Relaxed structures from a DFT study of the Si vacancy at the Si core of the Lomer edge dislocation in SiC (F-43m)

They can include metastable forms and reference structures, such as a clean host or a free molecule. Learned potentials proposed many of the starting structures, and made any amorphous part.

The defect in the dipole's cell (C280Si279, charge +1, net moment 1 μB), relaxed in r2SCAN:
559
Lattice="15.3561 -15.482 -1.5404 15.3562 15.482 1.5401 0 0 12.3218" pbc="T T T"
Si 15.32 -13.82 -0.001
C 13.921 -12.653 -0.001
C 16.979 -12.728 -0.006
Si 15.746 -9.397 -0.005
Si 18.833 -9.449 -0.014
Si 12.733 -9.319 -0.001
Si 9.727 -9.214 0.004
C 20.431 -8.352 -0.009
C 14.27 -8.263 -0.004
C 17.314 -8.309 -0.009
C 8.184 -8.202 0.007
C 11.262 -8.205 0
Si 6.648 -5.195 0.027
Si 9.7 -5.15 -0.005
Si 12.704 -5.056 -0.011
Si 15.714 -4.984 -0.005
Si 18.809 -4.945 -0.004
Si 21.961 -4.875 -0.004
Si 25.123 -4.874 -0.003
C 8.151 -4.164 0.009
C 5.198 -4.069 0.035
C 11.152 -4.032 -0.02
C 14.136 -3.897 -0.005
C 17.196 -3.856 -0.003
C 20.329 -3.788 -0.002
C 26.756 -3.787 -0.001
C 23.542 -3.689 -0.002
Si 9.318 -1.045 -0.02
Si 4.199 -0.678 0.007
Si 12.167 -0.67 -0.001
Si 1.146 -0.58 0.003
Si 15.228 -0.579 -0.001
Si 18.341 -0.515 0
Si 28.745 -0.514 0.001
Si 21.545 -0.366 0.001
Si 25.542 -0.366 0.001
Si 7.041 -1.056 0.111
C 15.071 -14.904 1.54
Si 14.073 -11.563 1.539
Si 17.125 -11.632 1.534
C 18.765 -10.566 1.528
C 15.665 -10.49 1.536
C 12.675 -10.373 1.541
Si 11.262 -7.183 1.539
Si 14.276 -7.191 1.534
Si 17.32 -7.194 1.534
Si 20.43 -7.2 1.533
Si 23.542 -7.2 1.534
C 9.719 -6.168 1.539
C 12.761 -6.107 1.532
C 15.778 -6.081 1.535
C 18.859 -6.073 1.535
C 21.984 -6.031 1.535
Si 11.108 -3.01 1.534
Si 14.026 -2.817 1.538
Si 17.084 -2.756 1.538
Si 20.248 -2.665 1.539
Si 26.835 -2.664 1.54
Si 23.542 -2.535 1.539
C 9.579 -2.042 1.527
C 3.934 -1.76 1.544
C 12.425 -1.753 1.536
C 15.448 -1.667 1.538
C 18.548 -1.611 1.539
C 28.535 -1.61 1.54
C 21.765 -1.481 1.54
C 25.319 -1.48 1.54
Si 6.266 1.434 1.537
Si 10.125 1.444 1.538
Si 3.057 1.593 1.534
Si 13.316 1.602 1.539
Si 16.409 1.662 1.541
Si 19.433 1.755 1.542
Si 27.652 1.756 1.541
Si 22.253 2.081 1.544
Si 24.832 2.082 1.543
C 8.182 2.41 1.532
C 4.8 2.638 1.516
C 11.582 2.658 1.535
C 14.753 2.759 1.539
C 17.809 2.828 1.542
C 20.698 3.043 1.545
C 26.387 3.044 1.542
C 23.543 3.318 1.545
Si 6.622 5.952 1.53
Si 9.751 5.954 1.534
Si 12.901 6.043 1.537
Si 15.983 6.085 1.541
Si 18.991 6.156 1.546
Si 22 6.265 1.547
C 8.186 7.117 1.534
C 11.299 7.135 1.536
C 14.419 7.18 1.539
C 17.457 7.219 1.544
C 20.459 7.268 1.549
Si 12.918 10.538 1.539
Si 16.01 10.496 1.541
C 14.532 11.627 1.54
C 17.59 11.58 1.544
Si 8.187 -7.195 1.55
C 6.639 -6.193 1.562
Si 8.181 -3.191 1.563
Si 5.232 -3.033 1.578
C 6.756 -2.071 1.578
Si 19.003 10.404 1.551
Si 15.316 -13.818 3.08
C 13.917 -12.651 3.081
C 16.972 -12.723 3.077
Si 15.745 -9.396 3.078
Si 18.83 -9.445 3.074
Si 12.733 -9.317 3.081
Si 9.728 -9.213 3.087
C 14.27 -8.26 3.078
C 17.312 -8.307 3.076
C 20.429 -8.35 3.074
C 8.187 -8.2 3.092
C 11.262 -8.201 3.083
Si 6.646 -5.173 3.099
Si 9.721 -5.165 3.088
Si 12.725 -5.068 3.077
Si 15.724 -4.988 3.077
Si 18.814 -4.946 3.077
Si 21.962 -4.875 3.077
Si 25.121 -4.874 3.078
C 8.181 -4.183 3.096
C 5.176 -4.069 3.107
C 11.184 -4.053 3.075
C 14.153 -3.903 3.078
C 17.205 -3.859 3.078
C 20.333 -3.789 3.078
C 26.751 -3.788 3.079
C 23.542 -3.69 3.078
Si 7.039 -1.029 3.105
Si 9.334 -1.034 3.077
Si 4.177 -0.675 3.083
Si 12.191 -0.672 3.078
Si 1.127 -0.581 3.081
Si 15.242 -0.581 3.08
Si 18.348 -0.516 3.08
Si 28.735 -0.515 3.081
Si 21.546 -0.366 3.081
Si 25.538 -0.366 3.081
C 5.902 0.38 3.069
C 10.467 0.383 3.074
C 2.804 0.517 3.078
C 13.567 0.52 3.078
C 16.656 0.577 3.08
C 19.755 0.671 3.082
C 27.329 0.672 3.081
C 22.724 1.065 3.083
C 24.362 1.066 3.083
Si 8.185 3.59 3.073
Si 4.915 3.762 3.066
Si 11.463 3.768 3.075
Si 14.604 3.853 3.08
Si 17.654 3.915 3.084
Si 20.606 4.094 3.086
Si 26.478 4.096 3.083
Si 23.543 4.282 3.085
C 6.597 4.789 3.07
C 9.775 4.79 3.073
C 12.968 4.925 3.077
C 16.065 4.995 3.083
C 19.052 5.105 3.087
C 22.011 5.265 3.088
C 25.073 5.266 3.085
Si 11.297 8.285 3.077
Si 14.408 8.292 3.08
Si 17.445 8.284 3.087
Si 20.456 8.282 3.094
C 12.868 9.412 3.079
C 15.95 9.403 3.082
C 18.959 9.362 3.092
C 9.743 9.452 3.077
Si 14.64 12.726 3.082
Si 17.692 12.661 3.087
C 16.275 13.814 3.081
C 15.076 -14.905 4.62
Si 14.075 -11.563 4.622
Si 17.129 -11.634 4.62
C 18.768 -10.567 4.618
C 15.667 -10.49 4.62
C 12.676 -10.372 4.624
Si 8.185 -7.188 4.632
Si 11.265 -7.183 4.628
Si 14.279 -7.192 4.621
Si 17.322 -7.193 4.618
Si 20.431 -7.199 4.616
Si 23.542 -7.199 4.616
C 6.639 -6.179 4.639
C 9.724 -6.169 4.634
C 12.766 -6.111 4.622
C 15.781 -6.081 4.619
C 18.861 -6.073 4.617
C 21.985 -6.031 4.617
Si 8.184 -3.17 4.629
Si 5.25 -3.013 4.639
Si 11.119 -3.013 4.618
Si 14.033 -2.818 4.619
Si 17.088 -2.757 4.619
Si 20.25 -2.665 4.619
Si 26.834 -2.664 4.62
Si 23.542 -2.535 4.619
C 6.768 -2.048 4.625
C 9.599 -2.046 4.612
C 3.935 -1.755 4.623
C 12.436 -1.753 4.617
C 15.455 -1.668 4.619
C 18.551 -1.611 4.62
C 28.533 -1.61 4.621
C 21.767 -1.481 4.621
C 25.318 -1.48 4.621
Si 10.136 1.445 4.614
Si 6.243 1.453 4.606
Si 3.052 1.602 4.616
Si 13.322 1.603 4.618
Si 16.412 1.662 4.621
Si 19.435 1.755 4.623
Si 27.651 1.757 4.621
Si 22.254 2.081 4.624
Si 24.832 2.082 4.624
C 8.184 2.419 4.609
C 4.785 2.659 4.607
C 11.589 2.662 4.615
C 14.758 2.761 4.62
C 17.811 2.828 4.623
C 20.699 3.044 4.625
C 26.387 3.045 4.623
C 23.543 3.318 4.625
Si 6.62 5.955 4.612
Si 9.752 5.956 4.614
Si 12.902 6.044 4.619
Si 15.983 6.087 4.625
Si 18.991 6.157 4.629
Si 22.001 6.268 4.63
C 8.186 7.118 4.614
C 11.299 7.136 4.617
C 14.419 7.181 4.621
C 17.458 7.221 4.63
C 20.459 7.269 4.634
Si 18.994 10.404 4.637
Si 12.913 10.537 4.62
Si 16.001 10.494 4.624
C 14.521 11.624 4.621
C 17.571 11.576 4.625
Si 7.054 -1.009 6.136
Si 9.334 -1.029 6.146
C 5.911 0.391 6.139
Si 8.188 3.597 6.146
Si 15.329 -13.82 6.16
C 13.926 -12.655 6.162
C 16.99 -12.733 6.161
Si 15.746 -9.396 6.16
Si 18.832 -9.445 6.157
Si 12.733 -9.317 6.165
Si 9.728 -9.213 6.167
C 14.271 -8.261 6.162
C 17.314 -8.306 6.159
C 20.431 -8.35 6.156
C 8.186 -8.201 6.17
C 11.261 -8.201 6.17
Si 6.649 -5.162 6.177
Si 9.712 -5.149 6.174
Si 12.72 -5.063 6.164
Si 15.721 -4.986 6.159
Si 18.813 -4.945 6.158
Si 21.962 -4.875 6.158
Si 25.122 -4.874 6.159
C 8.169 -4.157 6.179
C 5.208 -4.025 6.201
C 11.178 -4.045 6.166
C 14.15 -3.901 6.16
C 17.204 -3.858 6.159
C 20.332 -3.789 6.159
C 26.753 -3.788 6.161
C 23.543 -3.689 6.159
Si 4.189 -0.668 6.156
Si 12.186 -0.668 6.155
Si 1.134 -0.579 6.16
Si 15.239 -0.579 6.159
Si 18.347 -0.515 6.161
Si 28.739 -0.514 6.161
Si 21.546 -0.366 6.162
Si 25.54 -0.365 6.161
C 10.468 0.387 6.152
C 2.811 0.518 6.157
C 13.566 0.52 6.158
C 16.655 0.577 6.161
C 19.755 0.67 6.162
C 27.332 0.672 6.162
C 22.724 1.065 6.164
C 24.363 1.065 6.163
Si 4.921 3.757 6.154
Si 11.462 3.767 6.157
Si 14.603 3.853 6.162
Si 17.653 3.914 6.165
Si 20.607 4.093 6.166
Si 26.479 4.096 6.164
Si 23.544 4.282 6.166
C 6.598 4.791 6.151
C 9.777 4.793 6.153
C 12.967 4.925 6.16
C 16.065 4.994 6.165
C 19.051 5.103 6.168
C 22.012 5.263 6.168
C 25.074 5.265 6.166
Si 11.297 8.285 6.159
Si 14.408 8.292 6.163
Si 17.449 8.29 6.173
Si 20.458 8.29 6.175
C 12.868 9.411 6.161
C 15.949 9.403 6.165
C 18.963 9.372 6.184
C 9.743 9.452 6.158
Si 14.639 12.726 6.162
Si 17.693 12.663 6.164
C 16.273 13.814 6.162
C 15.106 -14.908 7.702
Si 14.079 -11.565 7.701
Si 17.136 -11.636 7.698
C 18.776 -10.573 7.696
C 15.671 -10.493 7.7
C 12.678 -10.376 7.703
Si 8.184 -7.192 7.709
Si 11.257 -7.177 7.711
Si 14.275 -7.191 7.702
Si 17.319 -7.191 7.699
Si 20.432 -7.199 7.696
Si 23.543 -7.199 7.696
C 6.64 -6.185 7.709
C 9.71 -6.157 7.719
C 12.76 -6.108 7.705
C 15.776 -6.079 7.7
C 18.86 -6.072 7.698
C 21.985 -6.03 7.698
Si 8.164 -3.145 7.71
Si 5.297 -2.954 7.736
Si 11.09 -2.994 7.703
Si 14.017 -2.813 7.699
Si 17.08 -2.755 7.699
Si 20.247 -2.664 7.7
Si 26.839 -2.664 7.701
Si 23.542 -2.535 7.7
C 9.566 -2.022 7.705
C 3.948 -1.75 7.7
C 12.415 -1.747 7.697
C 15.442 -1.666 7.7
C 18.545 -1.61 7.701
C 28.542 -1.609 7.701
C 21.765 -1.481 7.701
C 25.322 -1.48 7.702
Si 6.306 1.431 7.672
Si 10.101 1.453 7.686
Si 3.078 1.593 7.699
Si 13.306 1.603 7.697
Si 16.405 1.662 7.701
Si 19.432 1.754 7.703
Si 27.657 1.756 7.702
Si 22.254 2.08 7.704
Si 24.834 2.081 7.704
C 8.192 2.422 7.678
C 4.816 2.631 7.7
C 11.576 2.656 7.697
C 14.749 2.757 7.702
C 17.807 2.826 7.704
C 20.698 3.042 7.706
C 26.39 3.043 7.704
C 23.544 3.317 7.705
Si 6.624 5.954 7.693
Si 9.752 5.956 7.695
Si 12.902 6.044 7.7
Si 15.984 6.087 7.706
Si 18.992 6.156 7.708
Si 22.001 6.266 7.709
C 8.187 7.118 7.696
C 11.3 7.135 7.699
C 14.419 7.181 7.703
C 17.459 7.221 7.712
C 20.46 7.268 7.711
Si 19.015 10.429 7.724
Si 12.916 10.538 7.701
Si 16.008 10.497 7.704
C 14.526 11.626 7.703
C 17.58 11.582 7.707
C 6.814 -1.907 7.787
C 7.183 -0.853 8.825
Si 15.333 -13.821 9.24
C 13.929 -12.656 9.24
C 16.997 -12.736 9.235
Si 15.747 -9.397 9.238
Si 18.834 -9.447 9.233
Si 12.733 -9.319 9.242
Si 9.727 -9.215 9.246
C 20.432 -8.351 9.235
C 14.271 -8.263 9.24
C 17.314 -8.307 9.237
C 8.184 -8.203 9.248
C 11.261 -8.205 9.244
Si 6.648 -5.182 9.245
Si 12.706 -5.059 9.243
Si 15.713 -4.983 9.24
Si 18.809 -4.944 9.238
Si 21.961 -4.874 9.238
Si 25.124 -4.874 9.239
C 11.157 -4.04 9.24
C 14.135 -3.897 9.24
C 17.196 -3.856 9.239
C 20.329 -3.788 9.239
C 26.758 -3.787 9.241
C 23.543 -3.689 9.24
Si 9.103 -0.996 9.174
Si 4.291 -0.688 9.224
Si 12.119 -0.668 9.231
Si 1.174 -0.582 9.238
Si 15.214 -0.579 9.238
Si 18.337 -0.516 9.241
Si 28.754 -0.515 9.241
Si 21.544 -0.367 9.242
Si 25.545 -0.366 9.242
C 6.135 0.193 9.178
C 10.335 0.378 9.229
C 2.885 0.5 9.241
C 13.516 0.518 9.238
C 16.636 0.576 9.242
C 19.748 0.67 9.243
C 27.344 0.671 9.242
C 22.724 1.063 9.244
C 24.365 1.064 9.244
Si 8.191 3.591 9.227
Si 4.931 3.748 9.229
Si 11.46 3.765 9.236
Si 14.601 3.851 9.241
Si 17.652 3.914 9.244
Si 20.606 4.092 9.246
Si 26.481 4.095 9.244
Si 23.544 4.28 9.246
C 6.604 4.786 9.232
C 9.776 4.79 9.235
C 12.965 4.923 9.24
C 16.063 4.992 9.244
C 19.051 5.102 9.247
C 22.012 5.262 9.247
C 25.074 5.263 9.246
Si 11.298 8.285 9.239
Si 14.411 8.294 9.243
C 12.871 9.413 9.242
C 15.955 9.406 9.246
C 9.745 9.452 9.239
Si 14.649 12.728 9.241
Si 17.71 12.668 9.242
C 16.288 13.816 9.242
Si 9.69 -5.135 9.261
C 8.131 -4.133 9.267
C 5.226 -4.027 9.266
Si 17.454 8.293 9.251
Si 20.46 8.286 9.25
C 18.973 9.378 9.26
C 9.437 -2.001 10.73
Si 6.341 1.373 10.725
C 4.844 2.594 10.744
C 15.084 -14.908 10.78
Si 14.078 -11.565 10.78
Si 17.134 -11.638 10.773
C 18.779 -10.581 10.764
C 15.671 -10.494 10.777
C 12.678 -10.376 10.781
Si 8.182 -7.195 10.788
Si 11.258 -7.183 10.782
Si 14.274 -7.191 10.779
Si 17.318 -7.192 10.776
Si 20.431 -7.199 10.775
Si 23.542 -7.2 10.776
C 6.637 -6.184 10.793
C 9.713 -6.168 10.784
C 12.758 -6.11 10.779
C 15.774 -6.079 10.778
C 18.859 -6.072 10.777
C 21.985 -6.031 10.777
Si 8.011 -3.124 10.818
Si 5.38 -3.041 10.839
Si 11.02 -2.986 10.756
Si 13.99 -2.814 10.778
Si 17.07 -2.755 10.779
Si 20.244 -2.665 10.78
Si 26.844 -2.665 10.781
Si 23.543 -2.536 10.78
C 4.087 -1.752 10.788
C 12.358 -1.744 10.776
C 15.419 -1.664 10.779
C 18.536 -1.61 10.781
C 28.559 -1.609 10.782
C 21.763 -1.481 10.782
C 25.327 -1.48 10.782
Si 10.095 1.453 10.769
Si 3.087 1.587 10.772
Si 13.301 1.603 10.777
Si 16.402 1.662 10.782
Si 19.431 1.754 10.784
Si 27.658 1.756 10.782
Si 22.254 2.08 10.785
Si 24.834 2.081 10.784
C 8.202 2.404 10.774
C 11.572 2.652 10.774
C 14.746 2.755 10.78
C 17.805 2.826 10.784
C 20.698 3.041 10.786
C 26.391 3.042 10.784
C 23.544 3.317 10.786
Si 6.625 5.952 10.773
Si 9.752 5.954 10.776
Si 12.902 6.043 10.779
Si 15.983 6.086 10.783
Si 18.992 6.155 10.787
Si 22 6.264 10.787
C 8.187 7.118 10.776
C 11.3 7.135 10.779
C 14.419 7.181 10.782
C 17.459 7.219 10.787
C 20.46 7.268 10.789
Si 19.019 10.426 10.8
Si 12.92 10.539 10.782
Si 16.015 10.498 10.785
C 14.536 11.628 10.783
C 17.596 11.586 10.786
C 5.917 0.328 12.281
C 10.425 0.387 12.314
C 2.822 0.507 12.317
C 13.546 0.52 12.318
C 16.646 0.576 12.321
C 19.751 0.67 12.323
C 27.336 0.671 12.322
C 22.724 1.064 12.325
C 24.363 1.065 12.324
Si 8.188 3.588 12.313
Si 4.935 3.737 12.293
Si 11.459 3.764 12.315
Si 14.601 3.851 12.32
Si 17.652 3.914 12.324
Si 20.606 4.092 12.326
Si 26.48 4.095 12.324
Si 23.543 4.281 12.326
C 6.603 4.783 12.31
C 9.775 4.788 12.316
C 12.965 4.922 12.318
C 16.063 4.992 12.323
C 19.051 5.103 12.327
C 22.011 5.262 12.328
C 25.073 5.264 12.326
Si 11.298 8.285 12.319
Si 14.41 8.293 12.322
Si 17.45 8.287 12.326
Si 20.459 8.283 12.33
C 12.871 9.412 12.321
C 15.954 9.404 12.324
C 18.966 9.369 12.33
C 9.744 9.452 12.319
Si 14.667 12.725 12.322
Si 17.756 12.654 12.325
C 16.336 13.817 12.323
